Relaxed structures: Ba4Sb3

In Ba4Sb3, one Ba atom in 16 was replaced by Sr or Cs. All runs used one cell of 28 atoms, in which the atoms and the lattice relaxed.

Ba4Sb3 (I-43d), relaxed in MS-B86bl (VASP):
{"group": "I-43d", "cell": {"a": 10.576}, "sites": [["Ba", "16c", 0.0713, 0.0713, 0.0713], ["Sb", "12a", 0, 0.25, 0.375]]}

Sr substituting for Ba in Ba4Sb3 (I-43d), 1 in 16, relaxed in r2SCAN (our DFT code):
{"group": "R3", "cell": {"a": 14.86, "c": 18.12}, "sites": [["Ba", "3a", 0, 0, 0.1769], ["Ba", "3a", 0, 0, 0.428], ["Ba", "3a", 0, 0, 0.9262], ["Ba", "9b", 0.0478, 0.5962, 0.2739], ["Ba", "9b", 0.0481, 0.5968, 0.7747], ["Ba", "9b", 0.0483, 0.4518, 0.0244], ["Ba", "9b", 0.0491, 0.4515, 0.5239], ["Sb", "9b", 0.1664, 0.4587, 0.7085], ["Sb", "9b", 0.1666, 0.7086, 0.9583], ["Sb", "9b", 0.1687, 0.7067, 0.456], ["Sb", "9b", 0.1694, 0.4612, 0.2105], ["Sr", "3a", 0, 0, 0.6784]]}

Sr substituting for Ba in Ba4Sb3 (I-43d), 1 in 16, relaxed in PBEsol (our DFT code):
{"group": "R3", "cell": {"a": 14.582, "c": 17.785}, "sites": [["Ba", "3a", 0, 0, 0.176], ["Ba", "3a", 0, 0, 0.427], ["Ba", "3a", 0, 0, 0.9252], ["Ba", "9b", 0.0477, 0.5972, 0.274], ["Ba", "9b", 0.0487, 0.5979, 0.7751], ["Ba", "9b", 0.0489, 0.4513, 0.0249], ["Ba", "9b", 0.0496, 0.4506, 0.5242], ["Sb", "9b", 0.1664, 0.4588, 0.7085], ["Sb", "9b", 0.1669, 0.7088, 0.9584], ["Sb", "9b", 0.1682, 0.7064, 0.4559], ["Sb", "9b", 0.1695, 0.4613, 0.2106], ["Sr", "3a", 0, 0, 0.6769]]}

Sr substituting for Ba in Ba4Sb3 (I-43d), 1 in 16, relaxed in MS-B86bl (VASP):
{"group": "R3", "cell": {"a": 14.939, "c": 18.213}, "sites": [["Ba", "3a", 0, 0, 0.1782], ["Ba", "3a", 0, 0, 0.4293], ["Ba", "3a", 0, 0, 0.9276], ["Ba", "9b", 0.0472, 0.5945, 0.2736], ["Ba", "9b", 0.0473, 0.595, 0.7742], ["Ba", "9b", 0.0475, 0.4527, 0.0239], ["Ba", "9b", 0.0483, 0.4525, 0.5235], ["Sb", "9b", 0.1663, 0.4586, 0.7085], ["Sb", "9b", 0.1665, 0.7086, 0.9582], ["Sb", "9b", 0.1684, 0.7069, 0.4563], ["Sb", "9b", 0.1694, 0.461, 0.2103], ["Sr", "3a", 0, 0, 0.6793]]}

Cs substituting for Ba in Ba4Sb3 (I-43d), 1 in 16, relaxed in r2SCAN (our DFT code):
{"group": "R3", "cell": {"a": 14.897, "c": 18.363}, "sites": [["Ba", "3a", 0, 0, 0.1778], ["Ba", "3a", 0, 0, 0.4287], ["Ba", "3a", 0, 0, 0.9265], ["Ba", "9b", 0.0483, 0.4528, 0.5249], ["Ba", "9b", 0.0491, 0.4507, 0.0232], ["Ba", "9b", 0.0506, 0.5989, 0.7718], ["Ba", "9b", 0.0602, 0.6022, 0.2774], ["Cs", "3a", 0, 0, 0.6762], ["Sb", "9b", 0.159, 0.4495, 0.202], ["Sb", "9b", 0.1621, 0.7138, 0.4661], ["Sb", "9b", 0.1664, 0.7073, 0.9581], ["Sb", "9b", 0.1671, 0.4562, 0.7068]]}

Cs substituting for Ba in Ba4Sb3 (I-43d), 1 in 16, relaxed in PBEsol (our DFT code):
{"group": "R3", "cell": {"a": 14.621, "c": 17.99}, "sites": [["Ba", "3a", 0, 0, 0.1766], ["Ba", "3a", 0, 0, 0.4279], ["Ba", "3a", 0, 0, 0.9251], ["Ba", "9b", 0.049, 0.4527, 0.5251], ["Ba", "9b", 0.0499, 0.4503, 0.0234], ["Ba", "9b", 0.0513, 0.5998, 0.7721], ["Ba", "9b", 0.0613, 0.6039, 0.2781], ["Cs", "3a", 0, 0, 0.6758], ["Sb", "9b", 0.1585, 0.4493, 0.2021], ["Sb", "9b", 0.162, 0.7142, 0.4662], ["Sb", "9b", 0.1664, 0.7072, 0.9581], ["Sb", "9b", 0.1673, 0.4563, 0.7065]]}

Cs substituting for Ba in Ba4Sb3 (I-43d), 1 in 16, relaxed in MS-B86bl (VASP):
{"group": "R3", "cell": {"a": 14.976, "c": 18.475}, "sites": [["Ba", "3a", 0, 0, 0.1795], ["Ba", "3a", 0, 0, 0.43], ["Ba", "3a", 0, 0, 0.9282], ["Ba", "9b", 0.0473, 0.4536, 0.5245], ["Ba", "9b", 0.0482, 0.4515, 0.0228], ["Ba", "9b", 0.0497, 0.5972, 0.7714], ["Ba", "9b", 0.0587, 0.6008, 0.2768], ["Cs", "3a", 0, 0, 0.6778], ["Sb", "9b", 0.1576, 0.4489, 0.2013], ["Sb", "9b", 0.1618, 0.7143, 0.4666], ["Sb", "9b", 0.1667, 0.7074, 0.9582], ["Sb", "9b", 0.1672, 0.4559, 0.7065]]}
